Relaxed structures from a DFT study of Be on Ni's site in Ni (Fm-3m)

They can include metastable forms and reference structures, such as a clean host or a free molecule. Learned potentials proposed many of the starting structures, and made any amorphous part.

A periodic cell (BeNi107, net moment 73 μB), relaxed in RPBE:
108
Lattice="0 -10.6589 0 -10.6589 0 0 0 0 -10.6589" pbc="T T T"
Ni -0.004 -10.636 -10.641
Ni -8.911 -8.882 -10.64
Ni -1.755 -8.883 -10.642
Ni -0.003 -7.13 -10.641
Ni -8.911 -10.635 -8.888
Ni -1.756 -10.636 -8.888
Ni -7.114 -8.883 -8.888
Ni -3.553 -8.883 -8.888
Be -0.004 -8.882 -8.887
Ni -8.911 -7.13 -8.888
Ni -5.333 -7.107 -8.888
Ni -1.757 -7.13 -8.888
Ni -7.109 -5.329 -8.888
Ni -3.558 -5.329 -8.888
Ni -0.004 -5.333 -8.888
Ni -8.888 -3.553 -8.888
Ni -5.334 -3.553 -8.889
Ni -1.78 -3.553 -8.888
Ni -7.109 -1.777 -8.889
Ni -3.557 -1.778 -8.888
Ni -0.004 -1.773 -8.888
Ni -5.333 0 -8.888
Ni -7.117 -10.655 -7.115
Ni -3.549 -10.655 -7.115
Ni -0.004 -10.635 -7.136
Ni -8.911 -8.884 -7.136
Ni -5.332 -8.882 -7.113
Ni -1.757 -8.883 -7.135
Ni -7.116 -7.11 -7.116
Ni -3.55 -7.111 -7.115
Ni -0.005 -7.13 -7.136
Ni -8.89 -5.336 -7.116
Ni -5.334 -5.332 -7.112
Ni -1.777 -5.336 -7.115
Ni -7.113 -3.553 -7.112
Ni -3.555 -3.553 -7.111
Ni -0.004 -3.553 -7.113
Ni -8.89 -1.77 -7.116
Ni -5.334 -1.775 -7.112
Ni -1.777 -1.77 -7.116
Ni -8.89 -10.655 -5.342
Ni -1.777 -10.655 -5.341
Ni -7.109 -8.883 -5.334
Ni -3.557 -8.883 -5.335
Ni -0.004 -8.883 -5.339
Ni -8.891 -7.109 -5.342
Ni -5.334 -7.106 -5.338
Ni -1.777 -7.11 -5.342
Ni -7.113 -5.332 -5.338
Ni -3.554 -5.332 -5.338
Ni -0.004 -5.329 -5.334
Ni -8.886 -3.552 -5.338
Ni -5.334 -3.553 -5.336
Ni -1.781 -3.554 -5.337
Ni -7.113 -1.773 -5.339
Ni -3.555 -1.774 -5.338
Ni -0.003 -1.778 -5.334
Ni -5.333 0 -5.338
Ni -8.887 -8.882 -3.559
Ni -5.334 -8.883 -3.559
Ni -1.779 -8.882 -3.559
Ni -7.112 -7.106 -3.559
Ni -3.555 -7.106 -3.559
Ni -0.004 -7.107 -3.559
Ni -8.886 -5.332 -3.559
Ni -5.334 -5.331 -3.559
Ni -1.781 -5.332 -3.559
Ni -7.111 -3.553 -3.559
Ni -3.557 -3.553 -3.559
Ni -0.004 -3.553 -3.559
Ni -8.886 -1.774 -3.558
Ni -5.334 -1.776 -3.559
Ni -1.781 -1.774 -3.558
Ni -7.112 -0.001 -3.559
Ni -3.555 0 -3.559
Ni -0.004 0.001 -3.558
Ni -8.89 -10.656 -1.775
Ni -1.776 -10.655 -1.775
Ni -7.109 -8.882 -1.783
Ni -3.557 -8.882 -1.783
Ni -0.004 -8.882 -1.778
Ni -8.89 -7.11 -1.775
Ni -5.333 -7.106 -1.78
Ni -1.776 -7.11 -1.776
Ni -7.113 -5.333 -1.779
Ni -3.554 -5.333 -1.78
Ni -0.004 -5.329 -1.783
Ni -8.886 -3.553 -1.78
Ni -5.334 -3.553 -1.782
Ni -1.781 -3.553 -1.78
Ni -7.113 -1.774 -1.78
Ni -3.554 -1.774 -1.78
Ni -0.004 -1.777 -1.783
Ni -5.333 0 -1.78
Ni -7.117 -10.656 -0.002
Ni -3.55 -10.655 -0.003
Ni -5.333 -8.883 -0.005
Ni -7.117 -7.11 -0.002
Ni -3.55 -7.11 -0.002
Ni -8.89 -5.337 -0.002
Ni -5.334 -5.332 -0.006
Ni -1.777 -5.336 -0.002
Ni -7.112 -3.554 -0.006
Ni -3.555 -3.553 -0.007
Ni -0.004 -3.554 -0.006
Ni -8.89 -1.77 -0.002
Ni -5.333 -1.774 -0.007
Ni -1.777 -1.77 -0.003

A periodic cell (BeNi107, net moment 69.2 μB), relaxed in RPBE:
108
Lattice="0 -10.6589 0 -10.6589 0 0 0 0 -10.6589" pbc="T T T"
Ni -7.113 -10.655 -10.655
Ni -3.546 -10.655 -10.655
Ni -7.113 -7.11 -10.655
Ni -3.546 -7.11 -10.655
Ni -8.886 -5.336 -10.655
Ni -1.773 -5.336 -10.655
Ni -8.886 -1.77 -10.655
Ni -1.773 -1.77 -10.655
Ni 0 -10.635 -10.635
Ni -8.906 -8.882 -10.635
Ni -1.753 -8.882 -10.635
Ni 0 -7.13 -10.635
Ni -8.906 -10.635 -8.882
Ni -1.753 -10.635 -8.882
Ni -7.11 -8.882 -8.882
Ni -3.549 -8.882 -8.882
Be 0 -8.882 -8.882
Ni -8.906 -7.13 -8.882
Ni -5.329 -7.107 -8.882
Ni -1.753 -7.13 -8.882
Ni -7.105 -5.329 -8.882
Ni -3.554 -5.329 -8.882
Ni 0 -5.333 -8.882
Ni -8.883 -3.553 -8.882
Ni -5.329 -3.553 -8.882
Ni -1.776 -3.553 -8.882
Ni -7.105 -1.777 -8.882
Ni -3.554 -1.777 -8.882
Ni 0 -1.773 -8.882
Ni -5.329 0.001 -8.882
Ni -7.113 -10.655 -7.11
Ni -3.546 -10.655 -7.11
Ni 0 -10.635 -7.13
Ni -8.906 -8.882 -7.13
Ni -5.329 -8.882 -7.107
Ni -1.753 -8.882 -7.13
Ni -7.113 -7.11 -7.11
Ni -3.546 -7.11 -7.11
Ni 0 -7.13 -7.13
Ni -8.886 -5.336 -7.11
Ni -5.329 -5.332 -7.106
Ni -1.773 -5.336 -7.11
Ni -7.108 -3.553 -7.106
Ni -3.551 -3.553 -7.106
Ni 0 -3.553 -7.107
Ni -8.886 -1.77 -7.11
Ni -5.329 -1.774 -7.106
Ni -1.773 -1.77 -7.11
Ni -8.886 -10.655 -5.336
Ni -1.773 -10.655 -5.336
Ni -7.105 -8.882 -5.329
Ni -3.554 -8.882 -5.329
Ni 0 -8.882 -5.333
Ni -8.886 -7.11 -5.336
Ni -5.329 -7.106 -5.332
Ni -1.773 -7.11 -5.336
Ni -7.109 -5.332 -5.332
Ni -3.55 -5.332 -5.332
Ni 0 -5.329 -5.329
Ni -8.882 -3.553 -5.332
Ni -5.329 -3.553 -5.33
Ni -1.777 -3.553 -5.332
Ni -7.109 -1.774 -5.332
Ni -3.55 -1.774 -5.332
Ni 0 -1.777 -5.329
Ni -5.329 0 -5.332
Ni -8.883 -8.882 -3.553
Ni -5.329 -8.882 -3.553
Ni -1.776 -8.882 -3.553
Ni -7.108 -7.106 -3.553
Ni -3.551 -7.106 -3.553
Ni 0 -7.107 -3.553
Ni -8.882 -5.332 -3.553
Ni -5.329 -5.33 -3.553
Ni -1.777 -5.332 -3.553
Ni -7.107 -3.553 -3.553
Ni -3.552 -3.553 -3.553
Ni 0 -3.553 -3.553
Ni -8.882 -1.774 -3.553
Ni -5.329 -1.776 -3.553
Ni -1.777 -1.774 -3.553
Ni -7.108 0 -3.553
Ni -3.551 0 -3.553
Ni 0 0.001 -3.553
Ni -8.886 -10.655 -1.77
Ni -1.773 -10.655 -1.77
Ni -7.105 -8.882 -1.777
Ni -3.554 -8.882 -1.777
Ni 0 -8.882 -1.773
Ni -8.886 -7.11 -1.77
Ni -5.329 -7.106 -1.774
Ni -1.773 -7.11 -1.77
Ni -7.109 -5.332 -1.774
Ni -3.55 -5.332 -1.774
Ni 0 -5.329 -1.777
Ni -8.882 -3.553 -1.774
Ni -5.329 -3.553 -1.776
Ni -1.777 -3.553 -1.774
Ni -7.109 -1.774 -1.774
Ni -3.55 -1.774 -1.774
Ni 0 -1.777 -1.777
Ni -5.329 0 -1.774
Ni -5.329 -8.882 0.001
Ni -5.329 -5.332 0
Ni -7.108 -3.553 0
Ni -3.551 -3.553 0
Ni 0 -3.553 0.001
Ni -5.329 -1.774 0

A periodic cell (BeNi107, net moment 65.7 μB), relaxed in PBEsol:
108
Lattice="0 -10.388 0 -10.388 0 0 0 0 -10.388" pbc="T T T"
Ni -6.931 -10.385 -10.385
Ni -3.457 -10.385 -10.385
Ni 0 -10.368 -10.368
Ni -8.677 -8.657 -10.368
Ni -1.711 -8.657 -10.368
Ni -6.931 -6.929 -10.385
Ni -3.457 -6.929 -10.385
Ni 0 -6.945 -10.368
Ni -8.66 -5.2 -10.385
Ni -1.728 -5.2 -10.385
Ni -8.66 -1.726 -10.385
Ni -1.728 -1.726 -10.385
Ni -8.677 -10.368 -8.657
Ni -1.711 -10.368 -8.657
Ni -6.929 -8.657 -8.657
Ni -3.459 -8.657 -8.657
Be 0 -8.657 -8.657
Ni -8.677 -6.945 -8.657
Ni -5.194 -6.926 -8.657
Ni -1.711 -6.945 -8.657
Ni -6.924 -5.193 -8.657
Ni -3.464 -5.193 -8.657
Ni 0 -5.198 -8.657
Ni -8.657 -3.463 -8.657
Ni -5.194 -3.463 -8.657
Ni -1.731 -3.463 -8.657
Ni -6.924 -1.732 -8.657
Ni -3.464 -1.732 -8.657
Ni 0 -1.728 -8.657
Ni -5.194 0 -8.657
Ni -6.931 -10.385 -6.929
Ni -3.457 -10.385 -6.929
Ni 0 -10.368 -6.945
Ni -8.677 -8.657 -6.945
Ni -5.194 -8.657 -6.926
Ni -1.711 -8.657 -6.945
Ni -6.931 -6.929 -6.929
Ni -3.457 -6.929 -6.929
Ni 0 -6.945 -6.945
Ni -8.66 -5.2 -6.929
Ni -5.194 -5.196 -6.925
Ni -1.728 -5.2 -6.929
Ni -6.927 -3.463 -6.925
Ni -3.461 -3.463 -6.925
Ni 0 -3.463 -6.926
Ni -8.66 -1.726 -6.929
Ni -5.194 -1.729 -6.925
Ni -1.728 -1.726 -6.929
Ni -8.66 -10.385 -5.2
Ni -1.728 -10.385 -5.2
Ni -6.924 -8.657 -5.193
Ni -3.464 -8.657 -5.193
Ni 0 -8.657 -5.198
Ni -8.66 -6.929 -5.2
Ni -5.194 -6.925 -5.196
Ni -1.728 -6.929 -5.2
Ni -6.928 -5.196 -5.196
Ni -3.46 -5.196 -5.196
Ni 0 -5.193 -5.193
Ni -8.656 -3.463 -5.196
Ni -5.194 -3.463 -5.195
Ni -1.732 -3.463 -5.196
Ni -6.928 -1.729 -5.196
Ni -3.46 -1.729 -5.196
Ni 0 -1.732 -5.193
Ni -5.194 -0.001 -5.196
Ni -8.657 -8.657 -3.463
Ni -5.194 -8.657 -3.463
Ni -1.731 -8.657 -3.463
Ni -6.927 -6.925 -3.463
Ni -3.461 -6.925 -3.463
Ni 0 -6.926 -3.463
Ni -8.656 -5.196 -3.463
Ni -5.194 -5.195 -3.463
Ni -1.732 -5.196 -3.463
Ni -6.926 -3.463 -3.463
Ni -3.462 -3.463 -3.463
Ni 0 -3.463 -3.463
Ni -8.656 -1.729 -3.463
Ni -5.194 -1.731 -3.463
Ni -1.732 -1.729 -3.463
Ni -6.927 -0.001 -3.463
Ni -3.461 -0.001 -3.463
Ni 0 0 -3.463
Ni -8.66 -10.385 -1.726
Ni -1.728 -10.385 -1.726
Ni -6.924 -8.657 -1.732
Ni -3.464 -8.657 -1.732
Ni 0 -8.657 -1.728
Ni -8.66 -6.929 -1.726
Ni -5.194 -6.925 -1.729
Ni -1.728 -6.929 -1.726
Ni -6.928 -5.196 -1.729
Ni -3.46 -5.196 -1.729
Ni 0 -5.193 -1.732
Ni -8.656 -3.463 -1.729
Ni -5.194 -3.463 -1.731
Ni -1.732 -3.463 -1.729
Ni -6.928 -1.729 -1.729
Ni -3.46 -1.729 -1.729
Ni 0 -1.732 -1.732
Ni -5.194 -0.001 -1.729
Ni -5.194 -8.657 0
Ni -5.194 -5.196 -0.001
Ni -6.927 -3.463 -0.001
Ni -3.461 -3.463 -0.001
Ni 0 -3.463 0
Ni -5.194 -1.729 -0.001
